Relaxed structures: GaP0.5Sb0.5/AlP on GaAs0.625P0.375(001)

Each layer is strained to the substrate's lattice, and an alloy is one quasirandom cell.

Bulk GaP0.5Sb0.5, strained in its (001) plane (16 Ga, 8 P and 8 Sb atoms), relaxed in r2SCAN+rVV10:
32
Lattice="7.8772 0 0 0 7.8772 0 0 0 11.8516" pbc="T T T"
Ga 7.731 3.782 0.739
Ga 7.859 0.112 0.893
Ga 4.145 3.949 0.902
Ga 3.92 0.026 1.053
P 5.94 0.031 2.297
P 1.906 0.064 2.307
Sb 1.949 3.919 2.271
P 5.991 3.888 2.314
Ga 6.029 5.911 3.576
Ga 5.932 1.945 3.703
Ga 1.806 6.071 3.702
Ga 1.966 1.847 3.834
P 3.989 1.886 5.094
P 7.845 1.936 5.111
Sb 3.956 5.929 5.137
P 7.814 5.971 5.1
Ga 7.852 3.957 6.352
Ga 7.767 0.017 6.515
Ga 3.928 3.732 6.505
Ga 4.097 0.147 6.669
Sb 1.946 0.038 8.103
P 5.982 0.09 8.051
Sb 1.901 3.852 8.067
Sb 5.94 3.915 8.075
Ga 5.921 6.107 9.445
Ga 6.042 1.836 9.629
Ga 2.008 5.868 9.63
Ga 1.77 1.956 9.815
Sb 3.962 1.938 11.182
P 7.786 1.897 11.208
Sb 7.839 5.933 11.156
Sb 4.024 5.976 11.191

A superlattice of the two layers (24 Al, 24 Ga, 38 P and 10 Sb atoms), relaxed in r2SCAN:
96
Lattice="7.8772 0 0 0 7.8772 0 0 0 33.8579" pbc="T T T"
Ga 7.869 0.028 0.847
Ga 4.063 3.945 0.799
Ga 7.78 3.905 0.753
Ga 3.942 0.004 0.888
P 1.945 0.035 2.232
P 5.925 0.014 2.219
P 5.941 3.914 2.222
Sb 1.962 3.933 2.3
Ga 5.993 5.909 3.531
Ga 5.922 1.951 3.623
Ga 1.837 6.092 3.699
Ga 1.97 1.818 3.787
P 3.994 1.881 5.061
P 7.835 1.928 5.059
P 7.804 5.974 5.052
Sb 3.966 5.936 5.151
Ga 7.852 3.954 6.323
Ga 7.755 0.017 6.491
Ga 3.928 3.723 6.496
Ga 4.1 0.157 6.669
Sb 1.937 0.04 8.098
P 5.982 0.091 8.055
Sb 1.897 3.852 8.064
Sb 5.944 3.911 8.072
Ga 5.923 6.106 9.458
Ga 6.043 1.834 9.642
Ga 2.007 5.871 9.643
Ga 1.775 1.955 9.826
Sb 3.967 1.933 11.215
P 7.788 1.893 11.225
Sb 7.837 5.941 11.186
Sb 4.026 5.982 11.22
Ga 7.717 3.775 12.612
Ga 7.865 0.125 12.794
Ga 4.155 3.951 12.789
Ga 3.924 0.025 12.965
Sb 1.939 3.911 14.127
P 5.953 0.041 14.223
P 1.904 0.072 14.234
P 5.997 3.885 14.221
Ga 6.061 5.909 15.499
Ga 1.785 6.037 15.585
Ga 5.93 1.954 15.659
Ga 1.967 1.888 15.752
Sb 3.946 5.915 16.988
P 3.966 1.941 17.061
P 7.863 1.953 17.075
P 7.841 5.93 17.061
Al 7.852 0.007 18.44
Al 7.874 3.935 18.406
Al 3.964 0.113 18.543
Al 3.937 3.807 18.507
P 1.945 0.017 19.815
P 1.942 3.916 19.81
P 5.931 3.918 19.815
P 5.934 0.02 19.86
Al 1.94 1.967 21.189
Al 5.935 1.978 21.205
Al 1.969 5.905 21.151
Al 5.909 5.899 21.166
P 3.934 1.972 22.517
P 0.003 5.903 22.517
P 3.935 5.904 22.511
P 0.003 1.971 22.567
Al 0.002 3.948 23.89
Al 3.936 3.939 23.873
Al 0 7.865 23.887
Al 3.937 7.875 23.869
P 1.973 3.941 25.229
P 5.904 3.941 25.23
P 1.973 7.873 25.23
P 5.903 7.873 25.231
Al 1.97 1.971 26.577
Al 5.907 1.969 26.582
Al 1.971 5.905 26.582
Al 5.905 5.906 26.586
P 0.004 1.973 27.932
P 3.935 1.972 27.932
P 0.003 5.904 27.933
P 3.935 5.903 27.931
Al 0.012 0 29.278
Al 0.001 3.938 29.295
Al 3.938 3.941 29.29
Al 3.929 7.873 29.272
P 5.904 3.943 30.645
P 1.975 7.873 30.645
P 5.905 7.873 30.595
P 1.973 3.942 30.651
Al 5.893 1.943 31.955
Al 1.983 1.969 31.994
Al 1.972 5.908 32.013
Al 5.91 5.936 31.974
P 7.856 1.944 33.287
P 3.958 1.953 33.342
P 3.962 5.933 33.344
P 7.86 5.928 33.338
